Relaxed structures from a DFT study of interstitial Cl at the 1/2⟨110⟩ edge dislocation in Cu (Fm-3m)

They can include metastable forms and reference structures, such as a clean host or a free molecule. Learned potentials proposed many of the starting structures, and made any amorphous part.

The defect in the dipole's cell (ClCu744), relaxed in PBEsol with the first 504 atoms held:
745
Lattice="39.2928 0 0 0.0652 24.6673 2.1821 0 0 8.7284" pbc="T T T"
Cu 5.089 1.185 0.643
Cu 7.713 1.241 0.63
Cu 12.999 1.242 0.629
Cu 15.63 1.194 0.639
Cu 10.354 1.254 0.627
Cu 18.799 7.198 0.646
Cu 20.872 0.974 0.684
Cu 2.47 1.083 0.664
Cu 18.251 1.096 0.66
Cu 4.413 7.314 0.707
Cu 16.393 7.328 0.745
Cu 6.801 7.376 0.841
Cu 14.007 7.36 0.882
Cu 9.194 7.347 0.952
Cu 11.606 7.337 0.968
Cu 11.69 3.262 1.247
Cu 1.09 3.043 1.344
Cu 19.637 3.057 1.338
Cu 3.714 3.163 1.313
Cu 6.355 3.248 1.277
Cu 14.358 3.248 1.267
Cu 17.007 3.177 1.303
Cu 9.016 3.266 1.251
Cu 25.071 9.005 1.345
Cu 27.552 8.967 1.328
Cu 30.038 8.955 1.322
Cu 32.524 8.962 1.328
Cu 35.009 8.998 1.342
Cu 22.25 2.94 1.364
Cu 24.846 2.852 1.379
Cu 37.776 2.931 1.367
Cu 22.6 9.085 1.366
Cu 37.483 9.075 1.36
Cu 0.648 9.191 1.385
Cu 20.147 9.207 1.397
Cu 3.089 9.328 1.43
Cu 17.708 9.346 1.448
Cu 5.526 9.432 1.498
Cu 15.269 9.433 1.52
Cu 20.303 15.45 1.482
Cu 2.964 15.559 1.514
Cu 5.437 15.64 1.531
Cu 15.375 15.643 1.532
Cu 17.848 15.568 1.511
Cu 7.921 15.679 1.546
Cu 12.893 15.679 1.548
Cu 10.399 9.442 1.607
Cu 12.832 9.444 1.587
Cu 7.966 9.455 1.571
Cu 10.407 15.689 1.554
Cu 10.356 5.27 1.825
Cu 13.034 5.269 1.841
Cu 4.961 5.233 1.935
Cu 15.742 5.24 1.909
Cu 7.671 5.276 1.856
Cu 21.044 5.02 2.031
Cu 38.989 5.01 2.039
Cu 2.3 5.124 2.001
Cu 18.425 5.138 1.986
Cu 28.745 4.833 2.072
Cu 31.298 4.831 2.073
Cu 23.625 4.925 2.056
Cu 26.189 4.862 2.068
Cu 33.853 4.858 2.071
Cu 36.414 4.918 2.061
Cu 23.883 11.112 2.106
Cu 21.429 11.22 2.137
Cu 38.665 11.208 2.132
Cu 1.818 11.341 2.164
Cu 18.982 11.357 2.171
Cu 4.266 11.46 2.203
Cu 6.72 11.522 2.248
Cu 16.533 11.468 2.212
Cu 22.181 23.559 2.213
Cu 19.561 23.681 2.189
Cu 3.9 23.779 2.171
Cu 16.947 23.789 2.17
Cu 6.506 23.856 2.16
Cu 9.114 23.892 2.158
Cu 11.727 23.894 2.159
Cu 14.338 23.862 2.16
Cu 9.175 11.532 2.286
Cu 11.625 11.528 2.291
Cu 14.078 11.518 2.26
Cu 19.193 17.585 2.266
Cu 4.123 17.67 2.273
Cu 6.636 17.729 2.274
Cu 14.188 17.732 2.275
Cu 16.699 17.677 2.273
Cu 9.154 17.755 2.276
Cu 11.671 17.755 2.277
Cu 3.779 1.138 2.835
Cu 6.399 1.22 2.817
Cu 14.316 1.224 2.814
Cu 16.941 1.15 2.831
Cu 9.031 1.251 2.81
Cu 11.678 1.251 2.809
Cu 24.998 6.94 2.784
Cu 27.512 6.899 2.781
Cu 30.03 6.886 2.78
Cu 32.547 6.896 2.782
Cu 35.064 6.934 2.784
Cu 22.495 7.017 2.787
Cu 37.572 7.008 2.784
Cu 0.765 7.115 2.794
Cu 20.02 7.13 2.805
Cu 3.209 7.248 2.841
Cu 22.18 0.915 2.877
Cu 1.16 1.023 2.858
Cu 19.562 1.036 2.854
Cu 17.591 7.269 2.869
Cu 22.69 13.235 2.871
Cu 0.561 13.357 2.907
Cu 20.244 13.369 2.907
Cu 3.01 13.484 2.937
Cu 17.794 13.494 2.938
Cu 5.608 7.36 2.953
Cu 15.2 7.36 2.996
Cu 5.47 13.57 2.965
Cu 7.936 13.607 2.993
Cu 10.403 13.612 3.007
Cu 12.869 13.604 2.997
Cu 15.334 13.572 2.97
Cu 20.692 19.578 3.042
Cu 2.738 19.674 3.008
Cu 18.099 19.684 3.009
Cu 5.306 19.753 2.991
Cu 7.864 19.8 2.985
Cu 10.417 19.815 2.985
Cu 12.971 19.803 2.987
Cu 15.529 19.76 2.993
Cu 12.81 7.347 3.118
Cu 7.995 7.365 3.088
Cu 10.399 7.336 3.155
Cu 7.683 3.263 3.444
Cu 10.353 3.264 3.428
Cu 13.026 3.259 3.437
Cu 20.946 2.996 3.534
Cu 39.077 2.984 3.539
Cu 2.4 3.104 3.512
Cu 18.324 3.12 3.504
Cu 5.032 3.214 3.477
Cu 15.685 3.222 3.467
Cu 23.833 9.04 3.537
Cu 26.311 8.982 3.518
Cu 28.795 8.958 3.506
Cu 31.281 8.956 3.506
Cu 33.767 8.975 3.517
Cu 36.248 9.031 3.533
Cu 23.549 2.892 3.555
Cu 21.371 9.142 3.562
Cu 38.715 9.129 3.553
Cu 1.87 9.259 3.587
Cu 18.926 9.278 3.602
Cu 4.307 9.389 3.643
Cu 21.523 15.38 3.643
Cu 14.05 9.445 3.74
Cu 16.489 9.4 3.664
Cu 6.747 9.452 3.719
Cu 1.733 15.503 3.684
Cu 19.077 15.513 3.68
Cu 4.199 15.605 3.705
Cu 16.613 15.611 3.704
Cu 6.678 15.664 3.721
Cu 9.164 15.687 3.733
Cu 11.65 15.686 3.735
Cu 14.135 15.665 3.723
Cu 19.487 21.659 3.703
Cu 3.956 21.751 3.683
Cu 6.545 21.821 3.673
Cu 14.296 21.827 3.674
Cu 16.885 21.76 3.683
Cu 9.128 21.856 3.671
Cu 11.711 21.858 3.672
Cu 9.183 9.448 3.778
Cu 11.615 9.441 3.786
Cu 9.018 5.274 4.016
Cu 11.693 5.269 4.009
Cu 17.093 5.196 4.133
Cu 6.315 5.265 4.074
Cu 14.385 5.262 4.051
Cu 24.909 4.889 4.246
Cu 35.132 4.884 4.25
Cu 22.338 4.968 4.228
Cu 37.699 4.961 4.234
Cu 0.993 5.065 4.204
Cu 19.741 5.077 4.194
Cu 3.622 5.183 4.154
Cu 27.468 4.844 4.253
Cu 30.021 4.828 4.255
Cu 32.575 4.841 4.255
Cu 25.114 11.077 4.273
Cu 37.438 11.149 4.3
Cu 22.654 11.16 4.304
Cu 0.595 11.273 4.329
Cu 20.205 11.288 4.336
Cu 5.203 23.822 4.347
Cu 15.642 23.831 4.346
Cu 7.809 23.879 4.34
Cu 10.42 23.897 4.341
Cu 13.033 23.882 4.341
Cu 3.041 11.406 4.365
Cu 17.758 11.419 4.373
Cu 5.492 11.499 4.407
Cu 15.305 11.501 4.418
Cu 20.428 17.526 4.438
Cu 20.87 23.62 4.383
Cu 2.595 23.727 4.363
Cu 18.253 23.739 4.361
Cu 7.948 11.531 4.452
Cu 10.4 11.53 4.475
Cu 12.851 11.526 4.461
Cu 2.872 17.626 4.455
Cu 17.949 17.636 4.453
Cu 5.379 17.704 4.455
Cu 7.895 17.745 4.457
Cu 12.93 17.747 4.459
Cu 15.445 17.709 4.456
Cu 10.413 17.758 4.459
Cu 20.872 0.974 5.048
Cu 2.47 1.083 5.029
Cu 18.251 1.096 5.024
Cu 5.089 1.185 5.007
Cu 7.713 1.241 4.994
Cu 12.999 1.242 4.993
Cu 15.63 1.194 5.003
Cu 10.354 1.254 4.991
Cu 26.254 6.915 4.964
Cu 28.771 6.889 4.962
Cu 31.288 6.888 4.963
Cu 33.806 6.911 4.966
Cu 23.744 6.974 4.967
Cu 36.32 6.966 4.966
Cu 21.253 7.069 4.975
Cu 38.819 7.058 4.969
Cu 1.993 7.179 4.992
Cu 18.799 7.198 5.011
Cu 4.413 7.314 5.071
Cu 16.393 7.328 5.109
Cu 21.467 13.3 5.072
Cu 1.784 13.423 5.105
Cu 19.02 13.436 5.105
Cu 4.239 13.533 5.133
Cu 16.565 13.54 5.136
Cu 6.801 7.376 5.206
Cu 14.007 7.36 5.246
Cu 6.703 13.594 5.162
Cu 9.17 13.612 5.185
Cu 11.636 13.61 5.187
Cu 14.101 13.593 5.167
Cu 19.391 19.634 5.205
Cu 4.023 19.717 5.18
Cu 16.812 19.727 5.182
Cu 6.586 19.781 5.169
Cu 9.141 19.811 5.166
Cu 11.694 19.812 5.167
Cu 14.249 19.785 5.171
Cu 9.194 7.347 5.316
Cu 11.606 7.337 5.332
Cu 6.355 3.248 5.641
Cu 14.358 3.248 5.632
Cu 9.016 3.266 5.615
Cu 11.69 3.262 5.612
Cu 22.25 2.94 5.728
Cu 24.846 2.852 5.743
Cu 37.776 2.931 5.731
Cu 1.09 3.043 5.708
Cu 19.637 3.057 5.702
Cu 3.714 3.163 5.677
Cu 17.007 3.177 5.668
Cu 25.071 9.005 5.709
Cu 27.552 8.967 5.693
Cu 30.038 8.955 5.686
Cu 32.524 8.962 5.692
Cu 35.009 8.998 5.707
Cu 22.6 9.085 5.73
Cu 37.483 9.075 5.724
Cu 0.648 9.191 5.75
Cu 20.147 9.207 5.761
Cu 3.089 9.328 5.794
Cu 17.708 9.346 5.812
Cu 20.303 15.45 5.846
Cu 5.526 9.432 5.862
Cu 15.269 9.433 5.884
Cu 7.966 9.455 5.936
Cu 2.964 15.559 5.878
Cu 5.437 15.64 5.896
Cu 15.375 15.643 5.896
Cu 17.848 15.568 5.875
Cu 7.921 15.679 5.91
Cu 10.407 15.689 5.918
Cu 12.893 15.679 5.912
Cu 20.795 21.598 5.898
Cu 2.658 21.703 5.874
Cu 18.184 21.713 5.874
Cu 5.251 21.791 5.859
Cu 7.837 21.843 5.854
Cu 13.003 21.847 5.855
Cu 15.589 21.798 5.86
Cu 10.42 21.861 5.854
Cu 10.399 9.442 5.971
Cu 12.832 9.444 5.951
Cu 7.671 5.276 6.22
Cu 10.356 5.27 6.189
Cu 13.034 5.268 6.205
Cu 18.425 5.138 6.35
Cu 4.961 5.233 6.299
Cu 15.742 5.24 6.273
Cu 28.745 4.833 6.436
Cu 31.298 4.831 6.437
Cu 23.625 4.925 6.421
Cu 26.189 4.862 6.432
Cu 33.853 4.858 6.435
Cu 36.414 4.918 6.425
Cu 21.044 5.02 6.395
Cu 38.989 5.01 6.403
Cu 2.3 5.124 6.365
Cu 23.883 11.112 6.471
Cu 21.429 11.22 6.501
Cu 38.665 11.208 6.496
Cu 1.818 11.341 6.528
Cu 18.982 11.357 6.535
Cu 3.9 23.779 6.536
Cu 16.947 23.789 6.534
Cu 6.506 23.856 6.524
Cu 9.114 23.892 6.523
Cu 11.727 23.894 6.523
Cu 14.338 23.862 6.525
Cu 4.266 11.46 6.567
Cu 6.72 11.522 6.612
Cu 9.175 11.532 6.65
Cu 14.078 11.518 6.624
Cu 16.533 11.468 6.577
Cu 19.193 17.585 6.631
Cu 4.123 17.67 6.637
Cu 6.636 17.729 6.638
Cu 14.188 17.732 6.639
Cu 16.699 17.677 6.637
Cu 9.154 17.755 6.641
Cu 11.671 17.755 6.642
Cu 22.181 23.559 6.577
Cu 19.561 23.681 6.553
Cu 11.625 11.528 6.655
Cu 24.998 6.94 7.148
Cu 27.512 6.899 7.145
Cu 30.03 6.886 7.144
Cu 32.547 6.896 7.146
Cu 35.064 6.934 7.148
Cu 37.572 7.008 7.148
Cu 22.18 0.915 7.241
Cu 1.16 1.023 7.222
Cu 19.562 1.036 7.218
Cu 3.779 1.138 7.199
Cu 6.399 1.22 7.181
Cu 14.316 1.224 7.178
Cu 16.941 1.15 7.195
Cu 9.031 1.251 7.173
Cu 11.678 1.251 7.173
Cu 22.495 7.017 7.151
Cu 0.765 7.115 7.157
Cu 20.02 7.13 7.168
Cu 3.209 7.248 7.204
Cu 17.591 7.269 7.233
Cu 22.69 13.235 7.235
Cu 5.608 7.36 7.316
Cu 0.561 13.357 7.271
Cu 20.244 13.369 7.271
Cu 3.01 13.484 7.302
Cu 17.794 13.494 7.303
Cu 5.47 13.57 7.33
Cu 15.334 13.572 7.334
Cu 7.864 19.8 7.349
Cu 10.417 19.815 7.349
Cu 15.2 7.36 7.36
Cu 7.936 13.607 7.357
Cu 10.403 13.612 7.371
Cu 12.869 13.604 7.362
Cu 20.692 19.578 7.406
Cu 2.738 19.674 7.372
Cu 18.099 19.684 7.374
Cu 5.306 19.753 7.355
Cu 12.971 19.803 7.351
Cu 15.529 19.76 7.357
Cu 10.399 7.336 7.519
Cu 12.809 7.347 7.482
Cu 7.995 7.365 7.452
Cu 5.032 3.214 7.841
Cu 15.685 3.222 7.83
Cu 7.683 3.263 7.808
Cu 10.353 3.264 7.792
Cu 13.026 3.259 7.801
Cu 23.549 2.892 7.919
Cu 20.946 2.996 7.898
Cu 39.077 2.984 7.902
Cu 2.4 3.104 7.875
Cu 18.324 3.12 7.868
Cu 23.833 9.04 7.901
Cu 26.311 8.982 7.882
Cu 28.795 8.958 7.869
Cu 31.281 8.956 7.869
Cu 33.767 8.975 7.881
Cu 36.248 9.031 7.896
Cu 21.371 9.142 7.926
Cu 38.715 9.129 7.917
Cu 1.87 9.259 7.951
Cu 18.926 9.278 7.965
Cu 4.307 9.389 8.007
Cu 16.489 9.4 8.028
Cu 21.523 15.379 8.007
Cu 1.733 15.503 8.049
Cu 19.077 15.513 8.045
Cu 3.956 21.751 8.048
Cu 6.545 21.821 8.037
Cu 14.296 21.827 8.038
Cu 16.885 21.76 8.048
Cu 9.128 21.856 8.036
Cu 11.711 21.858 8.036
Cu 9.183 9.448 8.142
Cu 14.05 9.445 8.104
Cu 6.747 9.452 8.083
Cu 4.199 15.605 8.07
Cu 16.613 15.611 8.069
Cu 6.678 15.664 8.086
Cu 9.164 15.687 8.098
Cu 11.65 15.686 8.099
Cu 14.135 15.665 8.088
Cu 19.487 21.659 8.067
Cu 11.615 9.441 8.15
Cu 6.315 5.265 8.438
Cu 9.018 5.274 8.38
Cu 11.693 5.269 8.373
Cu 14.385 5.262 8.414
Cu 3.622 5.183 8.518
Cu 17.093 5.196 8.497
Cu 27.468 4.844 8.616
Cu 30.021 4.828 8.618
Cu 32.575 4.841 8.619
Cu 24.909 4.889 8.609
Cu 35.132 4.884 8.613
Cu 22.338 4.968 8.592
Cu 37.699 4.961 8.597
Cu 0.993 5.065 8.568
Cu 19.741 5.077 8.558
Cu 25.114 11.077 8.637
Cu 37.438 11.149 8.663
Cu 22.654 11.16 8.668
Cu 0.595 11.273 8.693
Cu 20.205 11.288 8.699
Cu 3.041 11.406 8.729
Cu 17.758 11.419 8.737
Cu 20.87 23.62 8.748
Cu 2.595 23.727 8.727
Cu 18.253 23.739 8.725
Cu 5.203 23.822 8.711
Cu 15.642 23.831 8.711
Cu 7.809 23.879 8.705
Cu 10.42 23.897 8.706
Cu 13.033 23.882 8.706
Cu 5.492 11.499 8.771
Cu 7.948 11.531 8.816
Cu 10.4 11.53 8.839
Cu 12.851 11.526 8.825
Cu 15.305 11.501 8.782
Cu 20.428 17.526 8.803
Cu 2.872 17.626 8.82
Cu 17.949 17.636 8.818
Cu 5.379 17.704 8.82
Cu 7.895 17.745 8.822
Cu 12.93 17.747 8.823
Cu 15.445 17.709 8.821
Cu 10.413 17.758 8.824
Cu 26.254 6.915 9.328
Cu 28.771 6.889 9.326
Cu 31.288 6.888 9.327
Cu 33.806 6.911 9.329
Cu 23.744 6.974 9.331
Cu 36.32 6.966 9.33
Cu 21.253 7.069 9.338
Cu 38.819 7.058 9.332
Cu 1.993 7.179 9.356
Cu 21.467 13.3 9.436
Cu 1.784 13.423 9.47
Cu 19.02 13.436 9.47
Cu 4.239 13.533 9.498
Cu 16.565 13.54 9.501
Cu 6.703 13.594 9.527
Cu 9.17 13.612 9.549
Cu 14.101 13.593 9.532
Cu 4.023 19.717 9.545
Cu 16.812 19.727 9.546
Cu 6.586 19.781 9.534
Cu 9.141 19.811 9.531
Cu 11.694 19.812 9.532
Cu 14.249 19.785 9.536
Cu 11.636 13.61 9.552
Cu 19.391 19.634 9.57
Cu 2.658 21.703 10.239
Cu 18.184 21.713 10.239
Cu 5.251 21.791 10.224
Cu 7.837 21.843 10.218
Cu 13.003 21.847 10.22
Cu 15.589 21.798 10.224
Cu 10.42 21.861 10.219
Cu 20.795 21.598 10.263
Cu 31.315 0.739 0.673
Cu 26.091 0.802 0.698
Cu 28.687 0.768 0.695
Cu 33.922 0.792 0.673
Cu 23.479 0.876 0.701
Cu 36.536 0.877 0.682
Cu 39.15 0.976 0.682
Cu 27.433 2.809 1.377
Cu 30.018 2.778 1.372
Cu 32.592 2.796 1.368
Cu 35.176 2.853 1.365
Cu 27.604 15.138 1.354
Cu 32.488 15.11 1.359
Cu 25.175 15.212 1.402
Cu 34.931 15.192 1.399
Cu 22.744 15.319 1.447
Cu 37.357 15.323 1.45
Cu 0.506 15.44 1.487
Cu 28.842 17.194 2.041
Cu 26.342 11.044 2.083
Cu 28.809 11.012 2.073
Cu 31.28 11.007 2.074
Cu 33.751 11.033 2.089
Cu 36.213 11.105 2.107
Cu 31.224 17.084 2.076
Cu 26.467 17.239 2.12
Cu 33.641 17.191 2.105
Cu 24.081 17.341 2.195
Cu 36.026 17.354 2.187
Cu 21.657 17.458 2.244
Cu 38.462 17.461 2.23
Cu 27.389 23.422 2.207
Cu 29.996 23.421 2.217
Cu 32.747 23.403 2.168
Cu 24.773 23.489 2.225
Cu 35.375 23.487 2.185
Cu 37.99 23.584 2.197
Cu 1.301 23.683 2.191
Cu 1.634 17.569 2.261
Cu 30.017 0.708 2.85
Cu 32.612 0.742 2.846
Cu 25.136 13.143 2.841
Cu 27.59 13.087 2.815
Cu 30.046 13.066 2.806
Cu 32.505 13.071 2.823
Cu 34.961 13.135 2.846
Cu 24.785 0.834 2.885
Cu 27.387 0.777 2.883
Cu 35.227 0.828 2.859
Cu 37.84 0.921 2.867
Cu 37.408 13.238 2.877
Cu 34.433 19.362 2.972
Cu 36.999 19.476 2.988
Cu 0.228 19.575 3
Cu 25.832 19.381 3.107
Cu 23.235 19.468 3.063
Cu 28.566 19.334 3.232
Cu 31.303 2.771 3.549
Cu 33.879 2.814 3.547
Cu 36.473 2.892 3.547
Cu 28.83 15.144 3.524
Cu 31.258 15.119 3.545
Cu 26.141 2.829 3.561
Cu 28.734 2.773 3.553
Cu 26.392 15.17 3.561
Cu 33.703 15.158 3.568
Cu 23.96 15.261 3.609
Cu 36.136 15.269 3.609
Cu 38.576 15.38 3.651
Cu 32.858 21.348 3.682
Cu 27.286 21.382 3.736
Cu 35.488 21.46 3.685
Cu 22.081 21.551 3.735
Cu 38.09 21.562 3.708
Cu 1.377 21.662 3.701
Cu 31.275 19.364 3.83
Cu 29.93 21.39 3.796
Cu 24.672 21.456 3.751
Cu 27.654 17.222 4.245
Cu 32.432 17.192 4.249
Cu 30.018 17.263 4.222
Cu 27.575 11.025 4.258
Cu 30.045 11.009 4.252
Cu 32.516 11.017 4.263
Cu 34.983 11.065 4.278
Cu 25.279 17.289 4.342
Cu 34.809 17.302 4.337
Cu 31.409 23.328 4.328
Cu 22.873 17.396 4.406
Cu 37.24 17.404 4.389
Cu 0.399 17.514 4.429
Cu 26.08 23.442 4.404
Cu 28.681 23.403 4.395
Cu 34.056 23.431 4.354
Cu 23.474 23.523 4.404
Cu 36.678 23.526 4.375
Cu 39.289 23.629 4.378
Cu 28.727 0.711 5.04
Cu 31.308 0.717 5.027
Cu 33.909 0.779 5.034
Cu 36.532 0.875 5.045
Cu 39.15 0.974 5.045
Cu 26.36 13.108 5.009
Cu 28.816 13.073 4.987
Cu 31.276 13.066 4.994
Cu 33.736 13.098 5.015
Cu 23.912 13.188 5.04
Cu 36.186 13.185 5.041
Cu 26.093 0.799 5.065
Cu 23.48 0.875 5.065
Cu 38.63 13.295 5.074
Cu 35.74 19.426 5.137
Cu 33.22 19.318 5.189
Cu 21.949 19.517 5.228
Cu 38.257 19.522 5.173
Cu 1.489 19.623 5.185
Cu 24.519 19.42 5.25
Cu 27.118 19.352 5.269
Cu 27.446 2.79 5.734
Cu 30.017 2.771 5.732
Cu 32.588 2.791 5.728
Cu 35.172 2.849 5.728
Cu 27.604 15.145 5.72
Cu 30.04 15.122 5.701
Cu 32.488 15.129 5.733
Cu 29.855 19.332 5.672
Cu 25.176 15.218 5.768
Cu 34.921 15.215 5.77
Cu 22.744 15.319 5.812
Cu 37.357 15.322 5.811
Cu 31.498 21.238 5.806
Cu 0.507 15.439 5.85
Cu 25.974 21.418 5.937
Cu 28.561 21.364 5.923
Cu 34.191 21.431 5.869
Cu 23.378 21.496 5.924
Cu 36.793 21.511 5.885
Cu 0.088 21.609 5.887
Cu 26.339 11.042 6.447
Cu 28.808 11.012 6.434
Cu 31.28 11.008 6.436
Cu 28.837 17.192 6.399
Cu 31.219 17.197 6.364
Cu 33.751 11.034 6.451
Cu 36.215 11.102 6.469
Cu 33.608 17.243 6.486
Cu 26.475 17.264 6.482
Cu 36.028 17.35 6.538
Cu 30.084 23.292 6.502
Cu 32.714 23.368 6.512
Cu 24.082 17.343 6.563
Cu 21.656 17.457 6.608
Cu 38.466 17.456 6.593
Cu 1.637 17.568 6.623
Cu 27.393 23.413 6.588
Cu 24.778 23.482 6.59
Cu 35.367 23.483 6.551
Cu 37.986 23.578 6.561
Cu 1.3 23.681 6.554
Cu 27.421 0.747 7.226
Cu 30.01 0.73 7.221
Cu 24.792 0.834 7.248
Cu 32.607 0.753 7.213
Cu 35.221 0.827 7.221
Cu 37.839 0.922 7.229
Cu 25.136 13.148 7.205
Cu 27.584 13.079 7.177
Cu 30.045 13.058 7.17
Cu 32.508 13.067 7.186
Cu 34.967 13.128 7.207
Cu 37.411 13.236 7.239
Cu 31.812 19.288 7.323
Cu 34.508 19.379 7.265
Cu 37.007 19.471 7.341
Cu 28.253 19.316 7.436
Cu 25.761 19.39 7.444
Cu 23.224 19.47 7.423
Cu 0.227 19.572 7.36
Cu 26.151 2.819 7.918
Cu 28.729 2.784 7.916
Cu 31.303 2.781 7.914
Cu 33.879 2.818 7.911
Cu 36.472 2.891 7.91
Cu 28.818 15.116 7.882
Cu 31.265 15.106 7.881
Cu 33.719 15.14 7.925
Cu 26.393 15.184 7.925
Cu 23.961 15.265 7.974
Cu 36.147 15.262 7.97
Cu 38.58 15.378 8.015
Cu 30.049 21.197 7.952
Cu 32.838 21.381 8.037
Cu 27.288 21.396 8.143
Cu 24.668 21.465 8.118
Cu 35.488 21.463 8.068
Cu 22.08 21.553 8.098
Cu 38.09 21.559 8.069
Cu 1.376 21.66 8.064
Cu 30.063 17.169 8.519
Cu 27.575 11.023 8.622
Cu 30.044 11.002 8.616
Cu 32.517 11.011 8.626
Cu 34.983 11.062 8.642
Cu 32.439 17.141 8.594
Cu 27.682 17.231 8.633
Cu 25.289 17.297 8.708
Cu 34.843 17.278 8.686
Cu 28.778 23.324 8.72
Cu 31.377 23.361 8.676
Cu 34.043 23.432 8.717
Cu 36.678 23.528 8.738
Cu 39.289 23.629 8.741
Cu 22.874 17.397 8.77
Cu 37.254 17.403 8.753
Cu 0.405 17.514 8.793
Cu 26.09 23.446 8.768
Cu 23.474 23.527 8.768
Cu 33.445 19.267 9.344
Cu 26.359 13.107 9.371
Cu 28.816 13.063 9.352
Cu 31.276 13.053 9.356
Cu 33.736 13.088 9.379
Cu 23.912 13.187 9.403
Cu 36.189 13.177 9.404
Cu 38.63 13.296 9.439
Cu 29.394 19.264 9.493
Cu 35.8 19.425 9.527
Cu 38.275 19.524 9.54
Cu 1.492 19.623 9.549
Cu 24.506 19.425 9.628
Cu 21.948 19.517 9.595
Cu 27.03 19.359 9.679
Cu 30.037 15.106 10.053
Cu 34.191 21.428 10.237
Cl 31.467 19.353 10.323
Cu 25.953 21.437 10.308
Cu 28.611 21.384 10.314
Cu 23.368 21.501 10.291
Cu 36.814 21.523 10.251
Cu 0.097 21.614 10.252
Cu 31.308 21.558 10.26
